Relaxed crystal structures

PtPoO4 (Cmmm), relaxed in r2SCAN+rVV10:
{"group": "Cmmm", "cell": {"a": 6.8, "b": 6.83, "c": 3.366}, "sites": [["Pt", "2a", 0, 0, 0], ["Po", "2c", 0.5, 0, 0.5], ["O", "4g", 0.2921, 0, 0], ["O", "4j", 0, 0.1751, 0.5]]}

PtPoO4 (P2/c), relaxed in r2SCAN+rVV10:
{"group": "P2/c", "cell": {"a": 4.954, "b": 5.587, "c": 5.506, "beta": 96.19}, "sites": [["Pt", "2e", 0, 0.147, 0.25], ["Po", "2f", 0.5, 0.6862, 0.25], ["O", "4g", 0.2149, 0.0986, 0.9576], ["O", "4g", 0.2576, 0.402, 0.4056]]}

PtPoO4 (C2/c), relaxed in r2SCAN+rVV10:
{"group": "C2/c", "cell": {"a": 11.626, "b": 4.932, "c": 5.281, "beta": 110.32}, "sites": [["Pt", "4c", 0.25, 0.25, 0], ["Po", "4e", 0, 0.2526, 0.25], ["O", "8f", 0.1693, 0.0528, 0.6455], ["O", "8f", 0.0937, 0.4139, 0.9832]]}

PtPoO4 (P21/c), relaxed in r2SCAN+rVV10:
{"group": "P2_1/a", "cell": {"a": 12.971, "b": 5.081, "c": 4.958, "beta": 107.33}, "sites": [["Po", "4e", 0.1703, 0.2293, 0.1602], ["Pt", "4e", 0.0645, 0.7508, 0.5867], ["O", "4e", 0.0283, 0.0773, 0.7596], ["O", "4e", 0.0688, 0.4223, 0.3665], ["O", "4e", 0.172, 0.5969, 0.9404], ["O", "4e", 0.1981, 0.9155, 0.5415]]}

PtPoO4 (P21/m), relaxed in r2SCAN+rVV10:
{"group": "P2_1/m", "cell": {"a": 5.668, "b": 6.158, "c": 5.281, "beta": 109.24}, "sites": [["Pt", "2a", 0, 0, 0], ["Po", "2e", 0.3499, 0.25, 0.5599], ["O", "4f", 0.3444, 0.005, 0.2666], ["O", "2e", 0.9593, 0.25, 0.2303], ["O", "2e", 0.0802, 0.25, 0.7993]]}

PtPoO4 (Pnna), relaxed in r2SCAN+rVV10:
{"group": "Pnna", "cell": {"a": 5.491, "b": 11.394, "c": 4.73}, "sites": [["Pt", "4d", 0.1211, 0.25, 0.25], ["Po", "4c", 0.25, 0, 0.7475], ["O", "8e", 0.0902, 0.0907, 0.4108], ["O", "8e", 0.1265, 0.673, 0.499]]}

PtPoO4 (P21/c), relaxed in r2SCAN+rVV10:
{"group": "P2_1/c", "cell": {"a": 7.469, "b": 5.459, "c": 7.448, "beta": 96.04}, "sites": [["Po", "4e", 0.3244, 0.7786, 0.1254], ["Pt", "4e", 0.16, 0.2756, 0.3001], ["O", "4e", 0.1643, 0.1108, 0.0568], ["O", "4e", 0.0742, 0.6012, 0.1892], ["O", "4e", 0.3932, 0.4616, 0.3076], ["O", "4e", 0.2933, 0.9721, 0.3758]]}

PtPoO4 (C2/m), relaxed in r2SCAN+rVV10:
{"group": "C2/m", "cell": {"a": 5.026, "b": 9.442, "c": 7.467, "beta": 106.92}, "sites": [["Pt", "4g", 0, 0.335, 0], ["Po", "4i", 0.1304, 0, 0.3277], ["O", "4i", 0.7107, 0, 0.1586], ["O", "8j", 0.2296, 0.1837, 0.1496], ["O", "4h", 0, 0.1413, 0.5]]}

PtPoO4 (Pbcn), relaxed in r2SCAN+rVV10:
{"group": "Pbcn", "cell": {"a": 5.23, "b": 5.308, "c": 10.641}, "sites": [["Pt", "4a", 0, 0, 0], ["Po", "4c", 0, 0.3997, 0.25], ["O", "8d", 0.1757, 0.0867, 0.1569], ["O", "8d", 0.7629, 0.7406, 0.0845]]}

PtPoO4 (P21/c), relaxed in r2SCAN+rVV10:
{"group": "P2_1/c", "cell": {"a": 10.554, "b": 5.024, "c": 5.424, "beta": 92.67}, "sites": [["Pt", "4e", 0.1152, 0.99, 0.178], ["Po", "4e", 0.3618, 0.5118, 0.3068], ["O", "4e", 0.0624, 0.3418, 0.3462], ["O", "4e", 0.4904, 0.7557, 0.0619], ["O", "4e", 0.1898, 0.8045, 0.4828], ["O", "4e", 0.2922, 0.1207, 0.1608]]}

PtPoO4 (P21/c), relaxed in r2SCAN+rVV10:
{"group": "P2_1/c", "cell": {"a": 5.225, "b": 7.338, "c": 7.421, "beta": 89.05}, "sites": [["Pt", "2a", 0, 0, 0], ["Pt", "2c", 0, 0, 0.5], ["Po", "4e", 0.5054, 0.2165, 0.2177], ["O", "4e", 0.1684, 0.2474, 0.007], ["O", "4e", 0.8421, 0.0294, 0.2537], ["O", "4e", 0.3306, 0.8679, 0.0406], ["O", "4e", 0.3289, 0.9569, 0.3735]]}

PtPoO4 (P21/c), relaxed in r2SCAN+rVV10:
{"group": "P2_1/c", "cell": {"a": 5.291, "b": 4.916, "c": 11.12, "beta": 96.92}, "sites": [["Pt", "4e", 0.2494, 0.2268, 0.2489], ["Po", "4e", 0.2561, 0.7442, 0.0213], ["O", "4e", 0.027, 0.5799, 0.6723], ["O", "4e", 0.1164, 0.1099, 0.5907], ["O", "4e", 0.3907, 0.062, 0.4027], ["O", "4e", 0.4817, 0.5246, 0.3293]]}

PtPoO4 (P21212), relaxed in r2SCAN+rVV10:
{"group": "P2_12_12", "cell": {"a": 4.893, "b": 5.39, "c": 5.847}, "sites": [["Pt", "2a", 0, 0, 0.0836], ["Po", "2b", 0, 0.5, 0.404], ["O", "4c", 0.2206, 0.8393, 0.325], ["O", "4c", 0.2433, 0.3123, 0.1385]]}

PtThO4 (P21212), relaxed in r2SCAN+rVV10:
{"group": "P2_12_12", "cell": {"a": 5.087, "b": 5.474, "c": 5.843}, "sites": [["Pt", "2a", 0, 0, 0.0812], ["Th", "2b", 0, 0.5, 0.4137], ["O", "4c", 0.2142, 0.846, 0.3236], ["O", "4c", 0.2563, 0.3034, 0.1391]]}
